Relaxed structures from a DFT study of these cases:
- a Se vacancy with added 2 H near the interface of amorphous HfO2 on monolayer WSe2
- a Se vacancy near the interface of amorphous HfO2 on monolayer WSe2

They can include metastable forms and reference structures, such as a clean host or a free molecule. Learned potentials proposed many of the starting structures, and made any amorphous part.

A periodic cell (H10Hf50O104Se31W16, charge -4), relaxed in HSE06+D3(BJ):
211
Lattice="13.1978 0 0 0 11.4296 0 0 0 20.1295" pbc="T T T"
Se 5.278 0.649 1.343
Se 8.747 0.63 1.397
Se 6.95 3.422 1.473
Se 0.352 3.493 1.542
Se 3.568 3.48 1.501
Se 10.329 3.497 1.497
Se 5.249 6.288 1.48
Se 8.61 6.371 1.464
Se 3.571 9.171 1.518
Se 10.307 9.21 1.548
Se 6.95 9.287 1.515
Se 2.053 0.604 1.623
Se 11.985 0.623 1.591
Se 1.989 6.342 1.613
Se 11.944 6.351 1.556
Se 0.377 9.201 1.589
W 7.015 11.358 3.02
W 5.144 2.452 3.068
W 8.694 2.469 3.091
W 6.958 5.373 3.083
W 10.254 5.407 3.147
W 5.222 8.211 3.102
W 8.609 8.268 3.124
W 3.858 10.989 3.124
W 1.999 2.595 3.214
W 11.92 2.555 3.207
W 3.663 5.333 3.187
W 0.334 5.364 3.23
W 11.922 8.244 3.219
W 2.019 8.26 3.247
W 10.266 11.122 3.182
W 0.396 11.084 3.252
H 5.339 0.682 3.9
Se 6.919 3.371 4.648
Se 6.883 9.37 4.646
Se 2.197 0.6 4.792
Se 8.571 0.657 4.824
Se 10.219 3.504 4.802
Se 5.347 6.326 4.753
Se 8.56 6.35 4.763
Se 10.216 9.204 4.826
Se 11.914 0.639 4.861
Se 3.685 3.408 4.866
Se 0.341 3.479 4.894
Se 2.021 6.311 4.853
Se 11.87 6.332 4.86
Se 0.364 9.191 4.903
Se 3.75 9.21 4.883
H 6.104 0.794 6.285
H 3.047 5.934 6.92
H 5.936 6.598 7.007
O 5.481 3.428 7.315
H 8.503 7.154 7.28
H 0.418 0.321 7.466
O 3.554 6.12 7.723
O 0.168 10.854 7.729
O 0.98 2.074 7.782
O 10.968 2.564 7.822
Hf 6.001 1.625 7.937
O 6.191 6.317 7.898
O 8.438 7.77 8.021
O 2.825 9.384 8.234
O 4.049 0.946 8.32
O 7.998 1.376 8.529
O 13.096 5.026 8.548
Hf 12.715 3.136 8.599
O 1.057 7.668 8.573
Hf 5.05 4.685 8.731
O 11.957 8.641 8.946
O 6.043 11.155 9.041
Hf 2.437 1.901 9.082
O 3.195 3.798 9.148
O 10.702 6.393 9.075
Hf 3.012 7.505 9.108
Hf 0.694 9.651 9.111
Hf 9.931 2.056 9.335
Hf 10.037 8.253 9.35
Hf 4.085 10.493 9.309
O 5.016 8.522 9.354
Hf 6.843 7.522 9.476
Hf 12.764 6.686 9.589
O 8.787 3.765 9.654
O 9.889 11.269 9.717
O 5.83 3.037 9.786
O 2.129 11.405 9.837
O 8.157 9.225 9.905
Hf 7.819 11.261 9.921
O 11.851 1.356 10.148
O 0.882 2.944 10.221
O 6.513 5.609 10.216
O 4.059 6.025 10.245
O 11.305 3.636 10.352
Hf 9.941 5.188 10.642
O 1.635 6.237 10.63
O 2.268 9.044 10.653
O 8.858 7.061 10.778
O 13.074 10.575 10.922
Hf 7.296 3.3 11.044
Hf 2.418 4.369 10.991
O 3.202 2.124 11.138
O 8.364 1.447 11.151
O 13.139 8.024 11.224
O 10.527 9.031 11.258
Hf 11.203 11.163 11.267
O 11.6 6.069 11.431
O 4.306 10.759 11.383
O 6.414 7.886 11.608
O 7.08 10.511 11.741
Hf 12.679 2.662 11.761
Hf 5.262 6.091 11.899
Hf 1.701 10.961 11.858
Hf 1.748 7.733 12.148
Hf 8.484 8.785 12.104
O 8.886 4.358 12.165
Hf 4.386 1.28 12.441
O 6.286 1.922 12.381
O 0.917 4.2 12.385
O 3.813 4.673 12.39
O 6.374 4.474 12.533
O 3.847 7.811 12.505
O 11.22 1.317 12.575
Hf 5.318 9.386 12.643
O 0.74 1.214 12.654
Hf 11.735 7.653 12.691
O 9.366 10.657 12.948
Hf 7.637 0.529 13.183
O 1.381 9.463 13.187
O 11.787 3.713 13.299
O 2.939 0.169 13.363
O 0.464 7.01 13.561
O 9.778 8.075 13.559
O 7.201 8.95 13.748
O 5.59 11.288 13.665
O 8.611 2.246 13.837
O 11.993 9.439 13.813
O 3.677 2.469 13.997
Hf 7.873 4.229 13.953
Hf 0.025 5.015 14.103
O 5.283 6.313 14.079
Hf 10.583 2.385 14.208
O 8.005 6.226 14.163
O 11.443 6.192 14.175
Hf 4.305 4.347 14.415
Hf 1.852 1.524 14.47
O 2.732 5.589 14.571
O 4.869 8.998 14.656
O 0.629 3.076 14.817
Hf 10.284 9.96 14.814
O 10.667 0.545 15.045
O 6.247 3.843 15.078
Hf 6.668 7.566 15.138
O 7.638 0.072 15.172
O 9.612 4.263 15.171
Hf 9.768 6.488 15.216
Hf 3.562 7.283 15.232
Hf 0.386 9.34 15.179
O 1.181 11.258 15.456
Hf 5.604 10.759 15.636
O 2.224 8.655 15.737
O 10.194 8.304 16.038
O 11.454 2.61 16.1
O 13.148 5.129 16.11
O 11.959 10.132 16.277
O 5.22 7.112 16.43
O 2.249 2.095 16.469
O 4.213 3.974 16.521
O 7.963 6.876 16.5
O 13.178 7.81 16.606
O 6.656 9.405 16.673
O 6.034 1.144 16.766
O 3.977 11.127 16.82
O 8.084 2.861 16.901
Hf 0.204 3.205 16.896
O 9.543 10.67 16.858
Hf 11.399 0.578 17.032
O 2.983 6.54 17.026
Hf 8.202 0.782 17.067
Hf 6.156 3.385 17.086
O 10.19 5.823 17.135
Hf 10.066 3.726 17.275
Hf 1.913 0.149 17.416
O 0.042 1.186 17.585
Hf 12.408 6.162 17.808
Hf 1.736 7.953 17.791
O 9.929 1.65 17.909
Hf 10.591 9.031 17.911
O 6.442 5.134 18.03
Hf 3.165 3.134 18.09
O 11.888 4.122 18.125
Hf 4.719 6.435 18.235
O 1.42 9.894 18.184
O 1.369 3.765 18.355
Hf 8.118 6.417 18.386
Hf 5.014 0.54 18.54
O 7.279 0.019 18.653
O 5.16 2.625 18.669
O 8.792 8.415 18.656
Hf 6.941 9.412 18.715
O 3.057 1.157 18.786
O 0.805 6.587 18.831
O 11.392 7.552 18.79
O 11.344 10.747 18.772
O 8.962 4.558 18.929
O 6.421 7.453 18.928
O 3.609 8.032 18.894
O 3.559 4.977 19.109
H 4.068 8.876 19.142
O 5.117 10.064 19.109
H 2.659 5.302 19.285
H 8.496 4.016 19.581
H 11.692 11.001 19.635

A periodic cell (H10Hf50O104Se31W16, charge +3, net moment 1 μB), relaxed in HSE06+D3(BJ):
211
Lattice="13.1978 0 0 0 11.4296 0 0 0 20.1295" pbc="T T T"
Se 5.271 0.635 1.405
Se 1.961 0.563 1.539
Se 8.592 0.587 1.489
Se 0.319 3.464 1.545
Se 3.611 3.459 1.534
Se 6.896 3.478 1.47
Se 10.258 3.461 1.524
Se 5.248 6.352 1.52
Se 8.589 6.36 1.536
Se 3.578 9.247 1.541
Se 6.964 9.229 1.516
Se 11.877 0.602 1.563
Se 1.965 6.338 1.569
Se 11.895 6.321 1.575
Se 0.32 9.181 1.578
Se 10.248 9.191 1.563
W 5.283 2.453 3.102
W 8.554 2.504 3.123
W 6.914 5.38 3.143
W 5.266 8.304 3.134
W 3.706 11.155 3.147
W 6.869 11.156 3.106
W 1.971 2.461 3.177
W 11.879 2.51 3.209
W 0.321 5.369 3.218
W 3.627 5.39 3.182
W 10.228 5.361 3.184
W 1.984 8.232 3.222
W 11.884 8.225 3.227
W 8.576 8.268 3.194
W 0.314 11.085 3.237
W 10.216 11.088 3.212
H 5.307 0.662 4.054
Se 2.048 0.596 4.847
Se 8.494 0.64 4.807
Se 0.336 3.448 4.85
Se 3.634 3.417 4.753
Se 6.919 3.429 4.752
Se 10.184 3.451 4.825
Se 8.555 6.324 4.808
Se 5.284 6.38 4.773
Se 3.677 9.268 4.816
Se 6.885 9.275 4.797
Se 11.858 0.618 4.88
Se 1.985 6.321 4.858
Se 11.861 6.302 4.874
Se 0.331 9.178 4.886
Se 10.215 9.189 4.873
H 4.748 3.434 6.533
H 5.823 6.658 7.052
O 5.382 3.431 7.261
H 2.717 5.418 7.426
H 8.525 6.997 7.366
H 0.372 0.274 7.565
O 3.515 5.924 7.617
O 0.128 10.777 7.689
O 0.993 2.115 7.758
O 11.046 2.493 7.855
O 6.1 6.321 7.909
O 3.251 9.323 7.871
O 8.418 7.722 7.989
O 4.079 0.987 8.223
Hf 6.037 1.682 8.236
O 13.165 5.065 8.393
O 8.017 1.326 8.461
O 1.091 7.734 8.474
Hf 12.743 3.201 8.625
Hf 4.969 4.812 8.876
Hf 3.07 7.62 8.86
O 11.922 8.625 8.866
O 10.699 6.373 8.999
Hf 2.429 1.867 9.069
O 6.052 11.238 9.074
Hf 0.536 9.642 9.213
O 3.244 3.748 9.282
Hf 10.018 8.237 9.33
Hf 4.107 10.457 9.251
Hf 9.994 2.022 9.399
O 5.157 8.586 9.369
Hf 12.777 6.691 9.496
Hf 6.863 7.522 9.504
O 8.828 3.753 9.632
O 2.115 11.322 9.641
O 5.907 2.99 9.668
O 9.935 11.227 9.778
O 8.152 9.201 9.86
Hf 7.902 11.225 9.941
O 0.871 2.926 10.248
O 6.452 5.523 10.214
O 4.043 6.161 10.156
O 11.384 3.7 10.324
O 2.417 8.973 10.343
O 11.735 1.376 10.384
Hf 9.981 5.205 10.595
O 1.507 6.198 10.628
O 8.843 7.033 10.741
O 13.135 10.711 10.934
Hf 2.27 4.419 11.034
O 13.181 8.17 11.046
O 8.451 1.474 11.1
O 3.083 1.767 11.123
Hf 7.381 3.342 11.08
O 10.518 8.994 11.22
O 11.646 6.16 11.331
O 4.261 10.732 11.366
Hf 11.209 11.111 11.455
O 6.436 7.848 11.606
O 7.127 10.503 11.713
Hf 1.817 11.281 11.745
Hf 12.631 2.69 11.865
Hf 5.213 6.111 11.901
Hf 1.776 7.823 11.968
O 8.888 4.384 12.122
Hf 8.483 8.745 12.119
O 6.336 1.903 12.245
O 3.762 4.704 12.335
O 3.833 7.826 12.422
Hf 4.451 1.276 12.463
O 0.88 4.212 12.457
O 6.352 4.468 12.537
Hf 11.758 7.71 12.613
Hf 5.292 9.375 12.588
O 0.795 1.332 12.708
O 11.309 1.263 12.828
O 9.403 10.686 12.912
O 1.496 9.636 12.967
Hf 7.688 0.537 13.154
O 2.994 0.251 13.406
O 11.793 3.754 13.394
O 0.51 7.136 13.437
O 9.82 8.11 13.54
O 11.963 9.649 13.496
O 5.632 11.315 13.597
O 7.151 8.949 13.725
O 8.563 2.298 13.786
Hf 7.879 4.289 13.948
O 3.764 2.557 13.954
O 5.239 6.345 14.026
O 8.04 6.282 14.104
O 11.504 6.274 14.142
Hf 0.061 5.115 14.196
Hf 10.539 2.435 14.296
Hf 4.329 4.428 14.441
Hf 1.952 1.678 14.479
O 2.7 5.625 14.6
O 4.752 9.039 14.601
Hf 0.493 9.682 14.763
Hf 10.324 10.039 14.807
O 0.714 3.217 14.917
O 6.28 3.944 15.102
Hf 6.638 7.553 15.092
O 7.682 11.363 15.121
O 9.624 4.286 15.162
Hf 9.809 6.523 15.186
Hf 3.428 7.353 15.241
O 10.179 0.673 15.329
O 1.344 11.361 15.403
Hf 5.628 10.754 15.54
O 1.835 8.557 15.723
O 12.077 10.404 15.855
O 10.261 8.354 15.974
O 11.506 2.596 16.133
O 13.088 5.233 16.243
O 7.966 6.891 16.44
O 5.139 7.098 16.362
O 2.349 2.111 16.494
O 4.251 4.03 16.541
O 6.074 1.149 16.638
O 6.632 9.33 16.558
O 4.028 11.075 16.812
Hf 8.36 0.75 16.926
O 8.151 2.83 16.9
Hf 0.214 3.256 16.952
Hf 11.432 0.537 17.129
Hf 6.216 3.391 17.068
O 10.169 5.823 17.141
O 2.887 6.683 17.065
O 9.719 10.557 17.123
O 12.697 7.96 17.204
Hf 10.087 3.7 17.301
Hf 1.97 0.178 17.413
O 0.116 1.188 17.584
Hf 1.55 8.007 17.852
Hf 10.811 8.806 17.893
O 9.996 1.64 18.005
O 6.462 5.141 18.034
Hf 3.228 3.135 18.085
Hf 12.319 6.094 18.109
O 11.87 4.045 18.249
Hf 4.704 6.489 18.188
Hf 8.173 6.418 18.307
O 1.399 9.967 18.311
Hf 5.1 0.506 18.393
O 1.423 3.741 18.422
Hf 7.03 9.39 18.504
O 7.337 11.426 18.5
O 8.814 8.375 18.637
O 5.235 2.582 18.662
O 11.823 10.47 18.656
O 3.134 1.136 18.799
H 12.785 10.333 18.767
O 6.419 7.47 18.907
O 8.971 4.545 18.965
O 0.81 6.591 19.009
O 3.565 8.055 18.974
O 3.593 5.009 19.136
O 11.087 7.274 19.128
H 4.064 8.89 19.14
H 2.667 5.315 19.186
O 5.253 10.101 19.18
H 8.363 3.953 19.413

A periodic cell (H10Hf50O104Se31W16, charge -2), relaxed in HSE06+D3(BJ):
211
Lattice="13.1978 0 0 0 11.4296 0 0 0 20.1295" pbc="T T T"
Se 5.204 0.653 1.51
Se 8.633 0.671 1.482
Se 6.95 3.511 1.461
Se 10.279 3.514 1.53
Se 5.202 6.346 1.541
Se 8.574 6.395 1.505
Se 6.924 9.245 1.512
Se 1.882 0.661 1.568
Se 11.874 0.658 1.594
Se 0.312 3.505 1.586
Se 3.544 3.467 1.566
Se 1.939 6.349 1.602
Se 11.89 6.366 1.566
Se 0.305 9.222 1.59
Se 3.544 9.203 1.556
Se 10.238 9.242 1.564
W 5.285 2.572 3.108
W 8.6 2.567 3.128
W 6.923 5.405 3.122
W 5.237 8.298 3.148
W 6.941 11.191 3.086
W 11.862 2.565 3.235
W 0.294 5.4 3.244
W 3.585 5.363 3.209
W 10.219 5.421 3.176
W 1.954 8.259 3.242
W 8.554 8.293 3.167
W 11.857 8.261 3.225
W 3.549 11.098 3.192
W 10.201 11.145 3.209
W 1.937 2.532 3.25
W 0.3 11.121 3.258
H 5.965 1.084 4.024
H 4.57 0.184 4.427
Se 8.507 0.685 4.822
Se 3.664 3.414 4.846
Se 6.934 3.492 4.76
Se 10.18 3.526 4.834
Se 5.278 6.371 4.763
Se 8.535 6.374 4.796
Se 6.868 9.326 4.779
Se 1.979 0.627 4.897
Se 11.832 0.656 4.89
Se 0.297 3.505 4.904
Se 1.96 6.337 4.878
Se 11.829 6.359 4.88
Se 0.299 9.202 4.895
Se 3.634 9.222 4.859
Se 10.18 9.229 4.853
H 3.014 5.878 6.965
H 5.915 6.659 7
O 5.505 3.45 7.3
H 8.518 7.127 7.276
H 0.422 0.341 7.485
O 3.574 6.115 7.717
O 0.182 10.862 7.715
O 1.004 2.082 7.771
O 11.001 2.55 7.814
O 6.187 6.347 7.875
O 8.454 7.751 8.009
Hf 6.012 1.773 8.152
O 2.863 9.392 8.214
O 4.089 0.971 8.286
O 8.007 1.383 8.496
O 13.13 5.036 8.524
Hf 12.74 3.153 8.589
O 1.082 7.677 8.557
Hf 5.035 4.752 8.711
O 11.979 8.64 8.929
O 6.08 11.165 8.974
Hf 2.449 1.898 9.08
O 3.235 3.796 9.15
O 10.728 6.388 9.062
Hf 3.025 7.53 9.113
Hf 0.704 9.658 9.1
Hf 9.974 2.049 9.337
Hf 10.059 8.247 9.328
O 5.053 8.541 9.347
Hf 4.122 10.491 9.295
Hf 6.872 7.508 9.473
O 8.808 3.757 9.639
Hf 12.789 6.69 9.575
O 5.862 2.941 9.743
O 9.908 11.259 9.706
O 2.16 11.404 9.814
O 8.172 9.212 9.883
Hf 7.851 11.241 9.906
O 11.856 1.343 10.17
O 0.902 2.938 10.213
O 6.51 5.541 10.174
O 4.095 6.051 10.224
O 11.328 3.629 10.33
Hf 9.97 5.186 10.626
O 1.664 6.234 10.617
O 2.292 9.034 10.633
O 8.856 7.04 10.748
O 13.099 10.572 10.91
Hf 2.42 4.362 10.995
O 8.399 1.447 11.121
O 3.232 2.115 11.123
Hf 7.359 3.307 11.06
O 13.16 8.017 11.211
O 10.539 9.01 11.236
Hf 11.221 11.143 11.278
O 11.62 6.061 11.417
O 4.331 10.761 11.363
O 6.435 7.86 11.59
O 7.101 10.505 11.713
Hf 12.694 2.647 11.767
Hf 1.73 10.963 11.845
Hf 5.274 6.08 11.899
O 8.901 4.338 12.149
Hf 1.764 7.729 12.141
Hf 8.502 8.768 12.091
O 6.313 1.911 12.343
Hf 4.408 1.282 12.444
O 0.931 4.196 12.381
O 3.826 4.672 12.38
O 6.4 4.465 12.514
O 3.868 7.806 12.483
O 0.77 1.212 12.642
O 11.252 1.292 12.602
Hf 5.334 9.376 12.623
Hf 11.752 7.645 12.679
O 9.385 10.649 12.92
Hf 7.661 0.517 13.172
O 1.406 9.463 13.171
O 11.805 3.704 13.296
O 2.964 0.164 13.356
O 9.794 8.062 13.539
O 0.477 7.022 13.562
O 5.616 11.285 13.645
O 7.209 8.939 13.725
O 8.611 2.245 13.813
O 11.999 9.455 13.764
O 3.692 2.471 13.993
Hf 7.876 4.221 13.962
Hf 0.044 5.013 14.105
O 8.017 6.218 14.147
O 5.288 6.303 14.068
Hf 10.587 2.386 14.211
O 11.461 6.186 14.166
Hf 4.295 4.351 14.429
Hf 1.87 1.518 14.467
O 2.73 5.603 14.565
O 4.879 8.996 14.638
O 0.652 3.074 14.816
Hf 10.308 9.963 14.796
O 10.58 0.558 15.08
O 6.247 3.848 15.074
Hf 6.673 7.553 15.117
Hf 0.397 9.337 15.148
O 7.663 0.046 15.164
O 9.624 4.252 15.157
Hf 9.782 6.481 15.198
Hf 3.561 7.295 15.235
O 1.204 11.25 15.447
Hf 5.619 10.758 15.613
O 2.231 8.673 15.751
O 10.193 8.308 16.015
O 11.474 2.602 16.097
O 13.167 5.125 16.11
O 11.967 10.151 16.206
O 5.226 7.107 16.417
O 2.266 2.085 16.473
O 4.217 3.976 16.529
O 7.968 6.87 16.485
O 13.177 7.826 16.605
O 6.043 1.144 16.74
O 6.658 9.399 16.66
O 4 11.111 16.826
O 8.096 2.865 16.898
Hf 0.219 3.198 16.896
O 9.562 10.665 16.934
Hf 11.401 0.568 17.042
O 2.984 6.554 17.03
Hf 8.219 0.786 17.055
Hf 6.164 3.38 17.083
O 10.207 5.822 17.115
Hf 10.086 3.725 17.272
Hf 1.924 0.141 17.409
O 0.054 1.169 17.583
Hf 12.418 6.162 17.802
Hf 1.733 7.972 17.796
O 9.941 1.652 17.919
Hf 10.584 9.005 17.892
O 6.442 5.13 18.032
Hf 3.176 3.123 18.098
O 11.902 4.121 18.124
Hf 4.715 6.438 18.225
O 1.394 9.91 18.226
O 1.382 3.752 18.365
Hf 8.11 6.412 18.368
Hf 5.025 0.527 18.513
O 7.277 0.023 18.637
O 5.181 2.605 18.673
O 8.79 8.402 18.664
Hf 6.947 9.411 18.674
O 3.07 1.142 18.792
O 0.81 6.598 18.831
O 11.395 7.541 18.795
O 11.44 10.686 18.771
O 8.983 4.573 18.927
O 6.416 7.455 18.926
O 3.612 8.037 18.907
O 3.582 4.967 19.127
H 4.076 8.873 19.167
O 5.143 10.075 19.152
H 2.678 5.289 19.29
H 12.258 10.623 19.274
H 8.52 4.019 19.567
